Relaxed structures from a DFT study of cyclo[C(C(CH)(CH2))CCHC(CH3)CHCH] adsorbed on Ru(10-15)

They can include metastable forms and reference structures, such as a clean host or a free molecule. Learned potentials proposed many of the starting structures, and made any amorphous part.

A slab (C10H9Ru100), relaxed in rev-vdW-DF2 with the first 50 atoms held:
119
Lattice="14.2115 0 0 -6.4626 11.9131 0 0 0 25" pbc="T T F"
Ru 7.378 0.919 6
Ru 6.086 3.301 6
Ru 4.793 5.684 6
Ru 3.501 8.067 6
Ru 2.208 10.449 6
Ru 0.273 0.148 6.134
Ru -1.02 2.53 6.134
Ru -2.312 4.913 6.134
Ru -3.605 7.296 6.134
Ru -4.897 9.678 6.134
Ru 4.793 1.058 6.803
Ru 3.501 3.441 6.803
Ru 2.208 5.824 6.803
Ru 0.916 8.206 6.803
Ru -0.377 10.589 6.803
Ru 11.899 0.287 6.937
Ru 10.607 2.67 6.937
Ru 9.314 5.053 6.937
Ru 8.022 7.435 6.937
Ru 6.729 9.818 6.937
Ru 2.208 1.198 7.607
Ru 0.916 3.581 7.607
Ru -0.377 5.963 7.607
Ru -1.669 8.346 7.607
Ru -2.962 10.729 7.607
Ru 9.314 0.427 7.741
Ru 8.022 2.81 7.741
Ru 6.729 5.192 7.741
Ru 5.437 7.575 7.741
Ru 4.144 9.957 7.741
Ru -0.377 1.338 8.411
Ru -1.669 3.72 8.411
Ru -2.962 6.103 8.411
Ru -4.254 8.485 8.411
Ru -5.547 10.868 8.411
Ru 6.729 0.567 8.544
Ru 5.437 2.949 8.544
Ru 4.144 5.332 8.544
Ru 2.852 7.714 8.544
Ru 1.559 10.097 8.544
Ru 11.25 1.477 9.214
Ru 9.957 3.86 9.214
Ru 8.665 6.242 9.214
Ru 7.372 8.625 9.214
Ru 6.08 11.008 9.214
Ru 4.144 0.706 9.348
Ru 2.852 3.089 9.348
Ru 1.559 5.471 9.348
Ru 0.267 7.854 9.348
Ru -1.026 10.237 9.348
Ru 8.671 1.62 10.01
Ru 7.38 4.004 10.017
Ru 6.098 6.393 10.018
Ru 4.78 8.768 10.018
Ru 3.515 11.15 10.022
Ru 1.567 0.855 10.111
Ru 0.276 3.234 10.113
Ru -1.022 5.615 10.117
Ru -2.305 7.993 10.118
Ru -3.605 10.37 10.117
Ru 6.081 1.748 10.802
Ru 4.788 4.129 10.796
Ru 3.483 6.51 10.805
Ru 2.182 8.904 10.785
Ru 0.907 11.291 10.799
Ru 11.877 3.362 10.938
Ru 13.174 0.974 10.951
Ru 10.582 5.758 10.953
Ru 9.291 8.133 10.96
Ru 8.007 10.517 10.952
Ru 3.478 1.898 11.644
Ru 2.175 4.269 11.639
Ru 0.885 6.646 11.646
Ru -1.693 11.411 11.63
Ru 10.575 1.128 11.733
Ru 9.302 3.482 11.736
Ru 6.714 8.282 11.742
Ru -0.404 9.031 11.652
Ru 7.972 5.834 11.8
Ru 5.401 10.66 11.807
Ru 0.883 2.03 12.335
Ru -0.424 4.393 12.332
Ru -1.689 6.789 12.34
Ru -2.971 9.152 12.346
Ru -4.252 11.589 12.333
Ru 7.97 1.236 12.478
Ru 6.679 3.574 12.471
Ru 5.354 5.983 12.542
Ru 4.047 8.351 12.537
Ru 2.761 10.792 12.469
Ru 12.567 2.235 13.094
Ru 11.313 4.589 13.092
Ru 9.929 6.938 13.104
Ru 8.853 9.42 13.125
Ru 7.497 11.803 13.133
Ru 5.47 1.409 13.235
Ru 4.166 3.754 13.239
Ru 1.579 8.573 13.234
Ru 0.295 10.955 13.237
Ru 2.823 6.185 13.252
C 5.555 9.063 13.727
C 8.136 6.183 13.887
C 6.84 6.848 14.126
C 6.769 8.338 14.095
C 5.436 10.454 14.124
H 4.422 10.838 14.312
H 8.271 5.274 14.501
C 5.73 6.125 14.694
C 7.798 9.013 14.886
C 6.475 11.155 14.877
H 5.955 5.147 15.136
C 7.69 10.427 15.144
H 11.836 1.079 15.222
H 4.972 6.705 15.229
H 8.415 8.403 15.552
C 12.529 0.396 15.76
H -5.81 10.864 15.848
H 13.398 0.974 16.103
H 11.982 0.033 16.65

A slab (C10H9Ru100), relaxed in rev-vdW-DF2 with the first 50 atoms held:
119
Lattice="14.2115 0 0 -6.4626 11.9131 0 0 0 25" pbc="T T F"
Ru 7.378 0.919 6
Ru 6.086 3.301 6
Ru 4.793 5.684 6
Ru 3.501 8.067 6
Ru 2.208 10.449 6
Ru 0.273 0.148 6.134
Ru -1.02 2.53 6.134
Ru -2.312 4.913 6.134
Ru -3.605 7.296 6.134
Ru -4.897 9.678 6.134
Ru 4.793 1.058 6.803
Ru 3.501 3.441 6.803
Ru 2.208 5.824 6.803
Ru 0.916 8.206 6.803
Ru -0.377 10.589 6.803
Ru 11.899 0.287 6.937
Ru 10.607 2.67 6.937
Ru 9.314 5.053 6.937
Ru 8.022 7.435 6.937
Ru 6.729 9.818 6.937
Ru 2.208 1.198 7.607
Ru 0.916 3.581 7.607
Ru -0.377 5.963 7.607
Ru -1.669 8.346 7.607
Ru -2.962 10.729 7.607
Ru 9.314 0.427 7.741
Ru 8.022 2.81 7.741
Ru 6.729 5.192 7.741
Ru 5.437 7.575 7.741
Ru 4.144 9.957 7.741
Ru -0.377 1.338 8.411
Ru -1.669 3.72 8.411
Ru -2.962 6.103 8.411
Ru -4.254 8.485 8.411
Ru -5.547 10.868 8.411
Ru 6.729 0.567 8.544
Ru 5.437 2.949 8.544
Ru 4.144 5.332 8.544
Ru 2.852 7.714 8.544
Ru 1.559 10.097 8.544
Ru 11.25 1.477 9.214
Ru 9.957 3.86 9.214
Ru 8.665 6.242 9.214
Ru 7.372 8.625 9.214
Ru 6.08 11.008 9.214
Ru 4.144 0.706 9.348
Ru 2.852 3.089 9.348
Ru 1.559 5.471 9.348
Ru 0.267 7.854 9.348
Ru -1.026 10.237 9.348
Ru 8.652 1.617 10.04
Ru 6.08 6.384 10.006
Ru 4.797 8.77 10.011
Ru 3.504 11.157 10.024
Ru 1.573 0.85 10.113
Ru 0.275 3.229 10.109
Ru 7.384 3.993 10.052
Ru -1.016 5.619 10.107
Ru -2.309 8 10.11
Ru -3.599 10.387 10.112
Ru 6.072 1.748 10.767
Ru 4.789 4.149 10.796
Ru 3.497 6.53 10.797
Ru 2.21 8.896 10.795
Ru 0.898 11.268 10.787
Ru 9.299 8.133 10.929
Ru 8.002 10.512 10.935
Ru 13.176 0.988 10.953
Ru 11.888 3.368 10.957
Ru 10.594 5.747 10.95
Ru 3.474 1.884 11.642
Ru 2.19 4.263 11.629
Ru 0.895 6.657 11.633
Ru -0.409 9.037 11.644
Ru -1.702 11.404 11.647
Ru 8.017 5.918 11.704
Ru 6.709 8.267 11.743
Ru 5.428 10.628 11.728
Ru 10.611 1.108 11.775
Ru 9.299 3.526 11.795
Ru 0.897 2.021 12.336
Ru -0.366 4.428 12.327
Ru -1.687 6.808 12.33
Ru -3.001 9.168 12.326
Ru -4.296 11.558 12.328
Ru 5.352 6.026 12.478
Ru 4.098 8.395 12.476
Ru 2.775 10.714 12.479
Ru 8.023 1.146 12.616
Ru 6.698 3.766 12.611
Ru 12.72 2.252 13.149
Ru 11.387 4.676 13.133
Ru 10.015 7.014 13.088
Ru 8.706 9.344 13.086
Ru 7.451 11.706 13.093
Ru 5.363 1.387 13.247
Ru 4.096 3.843 13.235
Ru 2.884 6.193 13.227
Ru 1.596 8.558 13.232
Ru 0.283 10.875 13.245
C 9.607 1.857 13.69
C 7.106 2.243 14.067
C 9.339 3.234 14.138
C 10.761 1.181 14.218
H 10.743 0.091 14.32
C 7.904 3.431 14.378
C 7.202 4.638 14.646
H 7.754 5.582 14.69
H 6.338 1.909 14.874
C 10.363 3.983 14.851
C 11.761 1.88 15.001
C 11.617 3.314 15.138
H 6.298 4.6 15.258
H 10.047 4.805 15.502
H 12.87 0.111 15.576
H -1.899 3.816 15.814
C 12.607 1.107 15.982
H -0.674 1.641 16.22
H 12.052 0.94 16.923

A slab (C10H9Ru100), relaxed in rev-vdW-DF2 with the first 50 atoms held:
119
Lattice="14.2115 0 0 -6.4626 11.9131 0 0 0 25" pbc="T T F"
Ru 7.378 0.919 6
Ru 6.086 3.301 6
Ru 4.793 5.684 6
Ru 3.501 8.067 6
Ru 2.208 10.449 6
Ru 0.273 0.148 6.134
Ru -1.02 2.53 6.134
Ru -2.312 4.913 6.134
Ru -3.605 7.296 6.134
Ru -4.897 9.678 6.134
Ru 4.793 1.058 6.803
Ru 3.501 3.441 6.803
Ru 2.208 5.824 6.803
Ru 0.916 8.206 6.803
Ru -0.377 10.589 6.803
Ru 11.899 0.287 6.937
Ru 10.607 2.67 6.937
Ru 9.314 5.053 6.937
Ru 8.022 7.435 6.937
Ru 6.729 9.818 6.937
Ru 2.208 1.198 7.607
Ru 0.916 3.581 7.607
Ru -0.377 5.963 7.607
Ru -1.669 8.346 7.607
Ru -2.962 10.729 7.607
Ru 9.314 0.427 7.741
Ru 8.022 2.81 7.741
Ru 6.729 5.192 7.741
Ru 5.437 7.575 7.741
Ru 4.144 9.957 7.741
Ru -0.377 1.338 8.411
Ru -1.669 3.72 8.411
Ru -2.962 6.103 8.411
Ru -4.254 8.485 8.411
Ru -5.547 10.868 8.411
Ru 6.729 0.567 8.544
Ru 5.437 2.949 8.544
Ru 4.144 5.332 8.544
Ru 2.852 7.714 8.544
Ru 1.559 10.097 8.544
Ru 11.25 1.477 9.214
Ru 9.957 3.86 9.214
Ru 8.665 6.242 9.214
Ru 7.372 8.625 9.214
Ru 6.08 11.008 9.214
Ru 4.144 0.706 9.348
Ru 2.852 3.089 9.348
Ru 1.559 5.471 9.348
Ru 0.267 7.854 9.348
Ru -1.026 10.237 9.348
Ru 8.647 1.613 10.001
Ru 7.381 3.998 10.016
Ru 6.082 6.38 10.005
Ru 4.795 8.756 10.005
Ru 3.508 11.167 9.997
Ru 1.569 0.846 10.119
Ru 0.277 3.224 10.12
Ru -1.012 5.617 10.113
Ru -2.301 8.006 10.115
Ru -3.609 10.381 10.12
Ru 6.051 1.76 10.781
Ru 4.787 4.141 10.794
Ru 3.491 6.515 10.8
Ru 2.199 8.886 10.803
Ru 0.883 11.289 10.791
Ru 10.588 5.738 10.948
Ru 9.298 8.126 10.935
Ru 13.168 0.978 10.969
Ru 11.897 3.37 10.955
Ru 7.993 10.514 10.959
Ru 0.893 6.67 11.648
Ru 3.472 1.881 11.655
Ru 9.311 3.527 11.711
Ru 2.182 4.264 11.658
Ru 7.995 5.876 11.74
Ru 6.741 8.246 11.702
Ru -0.391 9.026 11.653
Ru 5.393 10.622 11.724
Ru -1.705 11.414 11.654
Ru 10.596 1.145 11.768
Ru -0.385 4.422 12.345
Ru -1.707 6.778 12.326
Ru -3.006 9.163 12.333
Ru -4.295 11.552 12.345
Ru 0.894 2.013 12.355
Ru 7.933 1.234 12.535
Ru 6.655 3.641 12.47
Ru 5.405 5.974 12.461
Ru 4.16 8.36 12.543
Ru 2.778 10.798 12.477
Ru 12.706 2.255 13.13
Ru 11.347 4.65 13.115
Ru 9.989 6.974 13.093
Ru 8.749 9.35 13.099
Ru 7.286 11.64 13.136
Ru 5.474 1.429 13.234
Ru 4.186 3.798 13.229
Ru 2.884 6.142 13.243
Ru 0.246 10.976 13.234
Ru 1.639 8.601 13.297
C 9.533 1.837 13.621
C 5.414 10.74 13.87
H 9.531 2.89 14.006
C 10.651 1.078 14.14
C 4.168 11.496 14.15
C 5.341 9.329 14.285
H 6.294 8.797 14.402
C 2.992 10.848 14.682
C 4.182 8.675 14.81
C 11.701 1.758 14.9
C 2.922 9.41 14.963
H 2.246 11.494 15.159
H 11.388 2.696 15.385
H 5.279 6.885 15.381
H 3.496 6.702 15.451
H 12.305 1.122 15.559
C 4.343 7.411 15.615
H 2.296 9.12 15.821
H 4.324 7.644 16.696
